Relaxed structures from a DFT study of V on Mo's site at the 1/2⟨111⟩ screw dislocation in Mo (Im-3m)

They can include metastable forms and reference structures, such as a clean host or a free molecule. Learned potentials proposed many of the starting structures, and made any amorphous part.

The defect in the dipole's cell (Mo692V), relaxed in PBEsol with the first 510 atoms held:
693
Lattice="26.8772 -24.396 1.3538 26.8772 24.396 -1.3538 0 0 8.1315" pbc="T T T"
Mo 27.551 21.079 -1.038
Mo 14.741 12.197 -0.55
Mo 18.612 9.994 -0.378
Mo 18.611 14.401 -0.379
Mo 18.619 5.584 -0.28
Mo 22.465 7.778 -0.258
Mo 26.304 9.98 -0.275
Mo 22.466 12.197 -0.3
Mo 26.304 14.414 -0.275
Mo 22.464 16.616 -0.258
Mo 30.125 16.645 -0.294
Mo 30.104 3.303 -0.164
Mo 26.291 5.543 -0.197
Mo 26.291 18.851 -0.195
Mo 30.104 21.093 -0.162
Mo 18.591 1.157 -0.052
Mo 9.552 3.385 -0.087
Mo 22.445 3.35 -0.132
Mo 26.25 1.105 -0.048
Mo 26.25 23.29 -0.046
Mo 9.573 7.785 0.066
Mo 33.864 -3.379 0.217
Mo 18.54 -3.298 0.217
Mo 37.721 -1.165 0.218
Mo 14.756 -1.093 0.219
Mo 46.767 -3.369 0.291
Mo 13.46 5.582 0.335
Mo 13.452 9.99 0.295
Mo 42.921 -1.168 0.367
Mo 4.481 -1.073 0.375
Mo 50.574 -1.123 0.409
Mo 46.715 1.072 0.525
Mo 8.275 1.167 0.533
Mo 17.328 7.789 0.514
Mo 17.321 12.197 0.467
Mo 37.745 -9.991 0.606
Mo 37.737 -5.582 0.565
Mo 4.43 3.369 0.609
Mo 21.183 9.991 0.593
Mo 25.027 12.197 0.622
Mo 21.183 14.403 0.593
Mo 28.854 14.42 0.602
Mo 13.476 1.164 0.683
Mo 17.332 3.379 0.684
Mo 28.844 5.531 0.683
Mo 21.181 5.573 0.682
Mo 25.023 7.767 0.661
Mo 25.022 16.627 0.661
Mo 21.18 18.821 0.681
Mo 28.843 18.864 0.685
Mo 41.624 -7.786 0.834
Mo 10.882 -3.336 0.824
Mo 28.804 1.088 0.845
Mo 24.998 3.333 0.777
Mo 8.274 5.585 0.841
Mo 24.997 21.062 0.779
Mo 24.946 -1.106 0.948
Mo 21.143 1.14 0.86
Mo 28.752 -3.35 1.032
Mo 41.644 -3.385 0.987
Mo 32.605 -1.158 0.952
Mo 17.288 -1.068 1.019
Mo 24.905 -18.852 1.096
Mo 45.495 -5.585 1.072
Mo 24.905 -5.544 1.097
Mo 21.092 -3.304 1.065
Mo 12.16 3.405 1.129
Mo 12.16 7.783 1.13
Mo 32.578 -18.811 1.182
Mo 28.732 -16.617 1.158
Mo 24.893 -14.415 1.175
Mo 28.731 -12.198 1.2
Mo 24.893 -9.98 1.175
Mo 21.071 -7.75 1.196
Mo 28.732 -7.779 1.159
Mo 32.578 -5.584 1.18
Mo 49.321 -3.351 1.222
Mo 7.031 -1.067 1.238
Mo 32.585 -14.402 1.279
Mo 32.585 -9.994 1.279
Mo 36.428 -3.385 1.264
Mo 45.468 -1.158 1.301
Mo 16.033 9.992 1.327
Mo 16.033 14.403 1.326
Mo 36.455 -12.198 1.45
Mo 36.449 -7.785 1.418
Mo 13.438 -3.337 1.432
Mo 3.176 1.141 1.397
Mo 49.269 1.088 1.41
Mo 16.046 5.584 1.418
Mo 19.9 7.787 1.502
Mo 23.747 9.985 1.53
Mo 19.897 12.197 1.456
Mo 27.58 12.197 1.513
Mo 23.747 14.409 1.53
Mo 19.899 16.607 1.502
Mo 31.394 18.871 1.538
Mo 40.328 -9.991 1.648
Mo 10.846 1.166 1.581
Mo 6.988 3.379 1.576
Mo 19.891 3.368 1.649
Mo 23.737 5.558 1.61
Mo 27.576 7.757 1.552
Mo 27.576 16.637 1.553
Mo 23.736 18.836 1.611
Mo 40.336 -5.583 1.687
Mo 31.358 1.073 1.729
Mo 16.045 1.166 1.726
Mo 27.551 3.316 1.671
Mo 27.551 21.079 1.672
Mo 27.5 -23.273 1.845
Mo 27.5 -1.123 1.845
Mo 23.697 1.122 1.766
Mo 23.645 -21.079 1.938
Mo 44.204 -7.79 1.866
Mo 23.645 -3.317 1.94
Mo 35.151 -1.167 1.885
Mo 19.838 -1.074 1.882
Mo 10.861 5.582 1.923
Mo 27.46 -18.837 2
Mo 27.46 -5.559 2.001
Mo 31.305 -3.369 1.962
Mo 44.208 -3.379 2.035
Mo 5.78 -3.297 2.04
Mo 40.35 -1.167 2.029
Mo 9.564 -1.092 2.039
Mo 23.621 -16.638 2.058
Mo 31.297 -16.608 2.109
Mo 27.449 -14.409 2.081
Mo 23.616 -12.198 2.098
Mo 27.449 -9.986 2.081
Mo 23.62 -7.758 2.059
Mo 31.297 -7.788 2.109
Mo 19.802 -5.525 2.075
Mo 15.989 -3.308 2.129
Mo 31.3 -12.198 2.155
Mo 35.15 -5.585 2.193
Mo 1.927 -1.089 2.201
Mo 48.02 -1.142 2.214
Mo 14.747 7.785 2.193
Mo 14.741 12.197 2.161
Mo 35.164 -14.403 2.285
Mo 35.163 -9.993 2.284
Mo 51.823 1.105 2.303
Mo 5.729 1.157 2.31
Mo 14.768 3.384 2.347
Mo 18.612 9.994 2.332
Mo 18.611 14.401 2.332
Mo 47.969 3.303 2.419
Mo 18.619 5.584 2.431
Mo 26.304 9.98 2.436
Mo 22.466 12.197 2.411
Mo 26.304 14.414 2.436
Mo 30.125 16.645 2.417
Mo 39.037 -12.198 2.483
Mo 39.036 -7.784 2.481
Mo 39.037 -3.406 2.482
Mo 12.159 -1.109 2.486
Mo 30.104 3.303 2.546
Mo 26.291 5.543 2.514
Mo 22.465 7.778 2.452
Mo 22.464 16.616 2.452
Mo 26.291 18.851 2.515
Mo 30.104 21.093 2.549
Mo 9.552 3.385 2.624
Mo 22.445 3.35 2.579
Mo 26.25 1.105 2.663
Mo 18.591 1.157 2.659
Mo 26.25 23.29 2.665
Mo 26.199 -21.062 2.832
Mo 42.922 -5.586 2.769
Mo 8.331 -3.307 2.838
Mo 26.198 -3.333 2.834
Mo 22.392 -1.089 2.766
Mo 30.053 -1.141 2.751
Mo 9.573 7.785 2.777
Mo 22.353 -18.865 2.926
Mo 30.016 -18.822 2.929
Mo 26.174 -16.628 2.949
Mo 26.174 -7.768 2.95
Mo 30.016 -5.574 2.929
Mo 22.352 -5.531 2.928
Mo 33.864 -3.379 2.928
Mo 18.54 -3.298 2.928
Mo 37.721 -1.165 2.929
Mo 14.756 -1.093 2.93
Mo 30.013 -14.404 3.018
Mo 26.17 -12.198 2.989
Mo 22.342 -9.975 3.01
Mo 30.013 -9.992 3.018
Mo 46.767 -3.369 3.001
Mo 13.46 5.582 3.046
Mo 13.452 9.99 3.005
Mo 33.869 -16.606 3.099
Mo 33.875 -12.198 3.144
Mo 33.869 -7.79 3.097
Mo 42.921 -1.168 3.078
Mo 4.481 -1.073 3.086
Mo 50.574 -1.123 3.12
Mo 46.715 1.072 3.236
Mo 8.275 1.167 3.243
Mo 17.328 7.789 3.224
Mo 17.321 12.197 3.178
Mo 37.745 -14.406 3.317
Mo 37.745 -9.991 3.316
Mo 37.737 -5.582 3.276
Mo 4.43 3.369 3.32
Mo 21.183 9.991 3.303
Mo 25.027 12.197 3.332
Mo 21.183 14.403 3.303
Mo 28.854 14.42 3.313
Mo 13.476 1.164 3.394
Mo 17.332 3.379 3.394
Mo 28.844 5.531 3.393
Mo 21.181 5.573 3.393
Mo 25.023 7.767 3.371
Mo 25.022 16.627 3.372
Mo 21.18 18.821 3.392
Mo 28.844 18.864 3.396
Mo 41.624 -7.786 3.545
Mo 10.882 -3.336 3.535
Mo 24.998 3.333 3.488
Mo 24.997 21.062 3.489
Mo 21.143 1.14 3.571
Mo 28.804 1.088 3.556
Mo 8.274 5.585 3.552
Mo 28.753 -21.045 3.743
Mo 28.752 -3.35 3.743
Mo 41.644 -3.385 3.697
Mo 32.605 -1.158 3.663
Mo 17.288 -1.068 3.73
Mo 24.946 -1.106 3.658
Mo 24.905 -18.852 3.806
Mo 45.495 -5.585 3.782
Mo 24.905 -5.544 3.808
Mo 21.092 -3.304 3.775
Mo 12.16 3.405 3.839
Mo 12.16 7.783 3.84
Mo 32.578 -18.811 3.893
Mo 28.732 -16.617 3.869
Mo 24.893 -14.415 3.885
Mo 28.731 -12.198 3.911
Mo 24.893 -9.98 3.886
Mo 21.071 -7.75 3.906
Mo 28.732 -7.779 3.869
Mo 32.578 -5.584 3.891
Mo 49.321 -3.351 3.932
Mo 7.031 -1.067 3.949
Mo 32.585 -14.402 3.989
Mo 32.585 -9.994 3.989
Mo 36.429 -3.385 3.975
Mo 45.468 -1.158 4.011
Mo 16.033 9.992 4.037
Mo 16.033 14.403 4.036
Mo 36.449 -7.785 4.129
Mo 13.438 -3.337 4.143
Mo 3.176 1.141 4.108
Mo 49.269 1.088 4.12
Mo 16.046 5.584 4.129
Mo 36.455 -12.198 4.161
Mo 19.9 7.787 4.213
Mo 23.747 9.985 4.24
Mo 19.897 12.197 4.166
Mo 27.58 12.197 4.223
Mo 23.747 14.409 4.24
Mo 19.899 16.607 4.212
Mo 31.394 18.871 4.248
Mo 10.846 1.166 4.292
Mo 6.988 3.379 4.286
Mo 23.737 5.558 4.321
Mo 27.576 7.757 4.262
Mo 27.576 16.637 4.264
Mo 23.736 18.836 4.321
Mo 40.328 -9.991 4.359
Mo 40.336 -5.583 4.398
Mo 31.358 1.073 4.439
Mo 16.045 1.166 4.437
Mo 27.551 3.316 4.381
Mo 19.891 3.368 4.359
Mo 27.551 21.079 4.383
Mo 23.697 1.122 4.476
Mo 27.5 -23.273 4.556
Mo 23.645 -21.079 4.649
Mo 44.204 -7.79 4.576
Mo 35.151 -1.167 4.596
Mo 19.838 -1.074 4.593
Mo 27.5 -1.123 4.556
Mo 10.861 5.582 4.634
Mo 27.46 -18.837 4.71
Mo 27.46 -5.559 4.711
Mo 31.305 -3.369 4.673
Mo 44.209 -3.379 4.746
Mo 23.645 -3.317 4.651
Mo 40.351 -1.167 4.739
Mo 9.564 -1.092 4.749
Mo 23.621 -16.638 4.768
Mo 31.297 -16.608 4.82
Mo 27.449 -14.409 4.792
Mo 23.616 -12.198 4.809
Mo 27.449 -9.986 4.792
Mo 23.62 -7.758 4.77
Mo 31.297 -7.788 4.819
Mo 19.802 -5.525 4.785
Mo 5.78 -3.298 4.751
Mo 15.989 -3.308 4.839
Mo 31.3 -12.198 4.865
Mo 35.15 -5.585 4.903
Mo 1.927 -1.089 4.911
Mo 48.02 -1.142 4.924
Mo 14.747 7.785 4.903
Mo 14.741 12.197 4.871
Mo 35.164 -14.403 4.996
Mo 35.163 -9.993 4.995
Mo 51.823 1.105 5.013
Mo 5.729 1.157 5.021
Mo 18.612 9.994 5.043
Mo 18.611 14.401 5.042
Mo 47.969 3.303 5.129
Mo 14.768 3.384 5.058
Mo 18.619 5.584 5.141
Mo 26.304 9.98 5.146
Mo 22.466 12.197 5.121
Mo 26.304 14.414 5.146
Mo 30.125 16.645 5.127
Mo 39.037 -12.198 5.193
Mo 39.036 -7.784 5.192
Mo 39.037 -3.406 5.193
Mo 12.159 -1.109 5.196
Mo 26.291 5.543 5.224
Mo 22.465 7.778 5.163
Mo 22.464 16.616 5.163
Mo 26.291 18.851 5.226
Mo 30.104 3.303 5.257
Mo 9.552 3.385 5.334
Mo 22.445 3.35 5.289
Mo 30.104 21.093 5.259
Mo 26.25 1.105 5.373
Mo 18.591 1.157 5.369
Mo 26.25 23.29 5.375
Mo 26.199 -21.062 5.543
Mo 42.922 -5.586 5.48
Mo 8.331 -3.307 5.549
Mo 26.198 -3.333 5.544
Mo 22.392 -1.089 5.476
Mo 30.053 -1.141 5.462
Mo 9.573 7.785 5.487
Mo 22.353 -18.865 5.636
Mo 30.016 -18.822 5.64
Mo 30.016 -5.574 5.639
Mo 22.352 -5.531 5.639
Mo 33.864 -3.379 5.638
Mo 18.54 -3.298 5.638
Mo 37.721 -1.164 5.639
Mo 14.756 -1.093 5.64
Mo 26.174 -16.628 5.66
Mo 30.013 -14.404 5.729
Mo 26.17 -12.198 5.7
Mo 22.342 -9.975 5.72
Mo 30.013 -9.992 5.729
Mo 26.174 -7.768 5.661
Mo 46.767 -3.369 5.712
Mo 13.452 9.99 5.716
Mo 33.869 -16.606 5.809
Mo 33.869 -7.79 5.808
Mo 42.921 -1.168 5.788
Mo 4.481 -1.073 5.796
Mo 50.574 -1.123 5.83
Mo 13.46 5.582 5.756
Mo 33.875 -12.198 5.854
Mo 46.715 1.072 5.946
Mo 17.328 7.789 5.935
Mo 17.321 12.197 5.888
Mo 37.745 -14.406 6.027
Mo 37.745 -9.991 6.027
Mo 37.737 -5.582 5.986
Mo 8.275 1.167 5.954
Mo 4.43 3.369 6.03
Mo 21.183 9.991 6.014
Mo 25.027 12.197 6.043
Mo 21.183 14.403 6.014
Mo 28.854 14.42 6.024
Mo 13.476 1.164 6.105
Mo 17.332 3.379 6.105
Mo 28.844 5.531 6.104
Mo 21.181 5.573 6.103
Mo 25.023 7.767 6.082
Mo 25.022 16.627 6.083
Mo 21.18 18.821 6.103
Mo 28.844 18.864 6.107
Mo 10.882 -3.336 6.245
Mo 24.998 3.333 6.198
Mo 24.997 21.062 6.2
Mo 41.624 -7.786 6.255
Mo 21.143 1.14 6.281
Mo 28.804 1.088 6.266
Mo 8.274 5.585 6.262
Mo 41.644 -3.385 6.408
Mo 32.605 -1.158 6.374
Mo 17.288 -1.068 6.44
Mo 24.946 -1.106 6.369
Mo 28.753 -21.045 6.454
Mo 24.905 -18.852 6.517
Mo 45.495 -5.585 6.493
Mo 24.905 -5.544 6.518
Mo 28.752 -3.35 6.453
Mo 21.092 -3.304 6.486
Mo 32.578 -18.811 6.603
Mo 28.732 -16.617 6.579
Mo 24.893 -14.415 6.596
Mo 28.731 -12.198 6.621
Mo 24.893 -9.98 6.596
Mo 21.071 -7.75 6.617
Mo 28.732 -7.779 6.58
Mo 32.578 -5.584 6.601
Mo 49.321 -3.351 6.643
Mo 12.16 3.405 6.55
Mo 12.16 7.783 6.551
Mo 32.585 -14.402 6.7
Mo 32.585 -9.994 6.7
Mo 36.428 -3.385 6.685
Mo 45.468 -1.158 6.722
Mo 7.031 -1.067 6.659
Mo 16.033 9.992 6.748
Mo 16.033 14.403 6.747
Mo 36.449 -7.785 6.839
Mo 3.176 1.141 6.819
Mo 49.269 1.088 6.83
Mo 16.046 5.584 6.839
Mo 36.455 -12.198 6.871
Mo 13.438 -3.337 6.854
Mo 19.9 7.787 6.924
Mo 19.897 12.197 6.877
Mo 27.58 12.197 6.934
Mo 19.899 16.607 6.923
Mo 10.846 1.166 7.003
Mo 6.988 3.379 6.997
Mo 23.737 5.558 7.032
Mo 27.576 7.757 6.973
Mo 23.747 9.985 6.951
Mo 23.747 14.409 6.951
Mo 27.576 16.637 6.974
Mo 23.736 18.836 7.032
Mo 31.394 18.871 6.959
Mo 40.328 -9.991 7.069
Mo 40.336 -5.583 7.108
Mo 31.358 1.073 7.149
Mo 16.045 1.166 7.148
Mo 27.551 3.316 7.092
Mo 19.891 3.368 7.07
Mo 23.697 1.122 7.187
Mo 27.5 -23.273 7.266
Mo 44.204 -7.79 7.287
Mo 35.152 -1.167 7.306
Mo 19.838 -1.074 7.304
Mo 27.5 -1.123 7.266
Mo 10.861 5.582 7.345
Mo 23.645 -21.079 7.359
Mo 27.46 -18.837 7.421
Mo 27.46 -5.559 7.421
Mo 31.305 -3.369 7.383
Mo 23.645 -3.317 7.361
Mo 40.351 -1.167 7.449
Mo 23.621 -16.638 7.479
Mo 31.297 -16.608 7.53
Mo 27.449 -14.409 7.502
Mo 23.616 -12.198 7.519
Mo 27.449 -9.986 7.502
Mo 23.62 -7.758 7.48
Mo 31.297 -7.788 7.529
Mo 19.802 -5.525 7.496
Mo 44.209 -3.379 7.457
Mo 5.78 -3.297 7.462
Mo 15.989 -3.308 7.55
Mo 9.564 -1.092 7.46
Mo 31.3 -12.198 7.575
Mo 35.15 -5.585 7.614
Mo 1.927 -1.089 7.622
Mo 48.02 -1.142 7.634
Mo 14.747 7.785 7.614
Mo 35.164 -14.403 7.705
Mo 35.163 -9.993 7.705
Mo 51.823 1.105 7.724
Mo 5.729 1.157 7.732
Mo 47.969 3.303 7.84
Mo 14.768 3.384 7.769
Mo 39.037 -12.198 7.903
Mo 39.036 -7.784 7.902
Mo 39.037 -3.406 7.904
Mo 12.159 -1.109 7.907
Mo 42.922 -5.586 8.191
Mo 22.392 -1.089 8.187
Mo 30.053 -1.141 8.172
Mo 26.199 -21.062 8.253
Mo 22.353 -18.865 8.346
Mo 30.016 -5.574 8.349
Mo 22.352 -5.531 8.349
Mo 8.33 -3.307 8.26
Mo 26.198 -3.333 8.254
Mo 30.016 -18.822 8.35
Mo 26.174 -16.628 8.37
Mo 30.013 -14.404 8.439
Mo 26.17 -12.198 8.41
Mo 22.342 -9.975 8.43
Mo 30.013 -9.992 8.439
Mo 26.174 -7.768 8.371
Mo 33.869 -16.606 8.519
Mo 33.869 -7.79 8.518
Mo 33.875 -12.198 8.564
Mo 37.745 -14.406 8.737
Mo 28.753 -21.045 9.164
Mo 37.771 12.183 -0.624
Mo 33.95 9.977 -0.445
Mo 33.946 14.417 -0.445
Mo 30.127 7.75 -0.296
Mo 30.129 12.197 -0.337
Mo 44.129 5.529 -0.096
Mo 40.315 3.339 0.076
Mo 40.302 7.783 0.144
Mo 40.303 12.185 0.158
Mo 36.5 9.982 0.343
Mo 36.492 14.409 0.346
Mo 36.494 5.55 0.405
Mo 14.707 -5.546 0.492
Mo 32.674 7.751 0.537
Mo 32.674 12.197 0.495
Mo 32.672 16.645 0.539
Mo 28.855 9.975 0.601
Mo 10.887 -7.773 0.749
Mo 36.441 1.093 0.681
Mo 32.657 3.298 0.683
Mo 46.679 5.525 0.719
Mo 42.865 3.309 0.773
Mo 42.852 7.76 0.921
Mo 7.066 -5.528 0.996
Mo 39.038 1.11 1.125
Mo 39.037 5.56 1.127
Mo 39.038 9.986 1.116
Mo 21.07 -16.645 1.194
Mo 21.067 -12.198 1.237
Mo 17.244 -14.42 1.343
Mo 17.251 -9.979 1.345
Mo 17.253 -5.529 1.259
Mo 35.22 7.76 1.334
Mo 35.219 12.196 1.302
Mo 35.218 16.637 1.335
Mo 31.402 9.973 1.448
Mo 31.402 14.421 1.449
Mo 13.432 -7.773 1.506
Mo 35.208 3.309 1.482
Mo 31.396 5.525 1.536
Mo 41.633 1.092 1.572
Mo 45.417 3.297 1.57
Mo 9.614 -5.545 1.763
Mo 41.581 5.548 1.848
Mo 41.581 9.981 1.907
Mo 37.766 7.774 2.104
Mo 37.765 12.195 2.091
Mo 19.794 -14.423 2.162
Mo 19.795 -9.974 2.163
Mo 37.76 3.34 2.177
Mo 15.976 -12.201 2.307
Mo 15.979 -7.761 2.276
Mo 33.948 9.977 2.266
Mo 33.946 14.417 2.266
Mo 44.165 1.067 2.373
Mo 33.946 5.53 2.35
Mo 30.126 7.75 2.415
Mo 30.129 12.197 2.373
Mo 12.16 -9.99 2.481
Mo 12.16 -5.557 2.483
Mo 33.909 1.067 2.592
Mo 44.128 5.53 2.615
Mo 40.314 3.34 2.787
Mo 40.308 7.773 2.862
Mo 40.309 12.195 2.876
Mo 22.342 -14.42 3.008
Mo 18.522 -16.645 3.071
Mo 18.521 -12.199 3.115
Mo 18.524 -7.751 3.073
Mo 36.492 5.548 3.118
Mo 36.493 9.982 3.059
Mo 36.491 14.411 3.059
Mo 14.707 -5.545 3.202
Mo 32.675 7.751 3.248
Mo 32.675 12.196 3.206
Mo 32.672 16.645 3.249
Mo 14.705 -9.986 3.262
Mo 28.855 9.975 3.312
Mo 36.441 1.092 3.392
Mo 32.657 3.298 3.394
Mo 46.679 5.525 3.429
Mo 10.887 -7.773 3.458
Mo 42.865 3.308 3.483
Mo 42.854 7.76 3.632
Mo 7.067 -5.528 3.707
Mo 39.038 1.11 3.834
Mo 39.036 5.56 3.839
Mo 39.036 9.986 3.85
Mo 21.07 -16.646 3.904
Mo 21.068 -12.198 3.948
Mo 17.253 -5.528 3.97
Mo 35.222 7.761 4.045
Mo 35.22 12.196 4.013
Mo 35.218 16.636 4.045
Mo 17.249 -14.42 4.054
Mo 17.25 -9.979 4.056
Mo 13.432 -7.774 4.217
Mo 35.208 3.309 4.192
Mo 31.395 5.525 4.246
Mo 31.402 9.973 4.158
Mo 31.402 14.421 4.159
Mo 41.633 1.092 4.283
Mo 45.416 3.298 4.281
Mo 9.614 -5.544 4.474
Mo 41.58 5.55 4.56
Mo 41.573 9.981 4.623
Mo 37.772 7.784 4.821
Mo 37.77 12.185 4.808
Mo 19.794 -14.423 4.872
Mo 19.795 -9.974 4.873
Mo 37.76 3.339 4.888
Mo 15.978 -12.2 5.019
Mo 15.979 -7.76 4.987
Mo 33.953 9.977 4.977
Mo 33.946 14.418 4.977
Mo 44.165 1.067 5.083
Mo 33.945 5.529 5.061
Mo 30.127 7.75 5.126
Mo 30.129 12.197 5.084
Mo 12.159 -9.991 5.193
Mo 12.16 -5.557 5.193
Mo 33.909 1.068 5.302
Mo 44.128 5.529 5.325
Mo 40.314 3.339 5.497
Mo 40.301 7.785 5.577
Mo 40.302 12.184 5.591
Mo 22.342 -14.42 5.719
Mo 18.523 -16.646 5.783
Mo 18.522 -12.199 5.826
Mo 18.524 -7.751 5.784
Mo 36.492 5.548 5.828
Mo 36.513 9.982 5.772
Mo 36.491 14.411 5.769
Mo 14.707 -5.546 5.913
Mo 32.675 12.196 5.916
Mo 14.704 -9.988 5.974
Mo 32.675 7.751 5.958
Mo 28.855 9.975 6.022
Mo 32.672 16.645 5.96
Mo 36.441 1.094 6.102
Mo 32.657 3.298 6.104
Mo 46.679 5.525 6.14
Mo 10.887 -7.772 6.17
Mo 42.865 3.31 6.194
Mo 42.851 7.761 6.343
Mo 7.067 -5.529 6.418
Mo 39.038 1.11 6.545
Mo 39.036 5.56 6.549
V 39.037 9.986 6.549
Mo 21.07 -16.645 6.615
Mo 21.068 -12.198 6.658
Mo 17.253 -5.528 6.68
Mo 35.221 12.195 6.723
Mo 17.247 -14.42 6.765
Mo 17.25 -9.979 6.766
Mo 35.222 7.761 6.755
Mo 35.219 16.635 6.756
Mo 13.432 -7.774 6.927
Mo 35.209 3.31 6.902
Mo 31.403 9.973 6.869
Mo 31.402 14.421 6.87
Mo 41.632 1.092 6.994
Mo 45.416 3.298 6.991
Mo 31.396 5.525 6.957
Mo 9.614 -5.545 7.184
Mo 41.581 5.548 7.269
Mo 41.561 9.982 7.325
Mo 37.772 7.785 7.52
Mo 19.793 -14.423 7.583
Mo 19.795 -9.974 7.584
Mo 37.76 3.34 7.598
Mo 15.975 -12.201 7.729
Mo 15.978 -7.762 7.697
Mo 44.165 1.067 7.793
Mo 33.946 5.529 7.772
Mo 12.159 -9.991 7.903
Mo 12.16 -5.557 7.904
Mo 33.909 1.067 8.013
Mo 22.342 -14.42 8.43
Mo 18.522 -16.645 8.493
Mo 18.521 -12.2 8.537
Mo 18.524 -7.751 8.495
Mo 14.705 -9.986 8.683
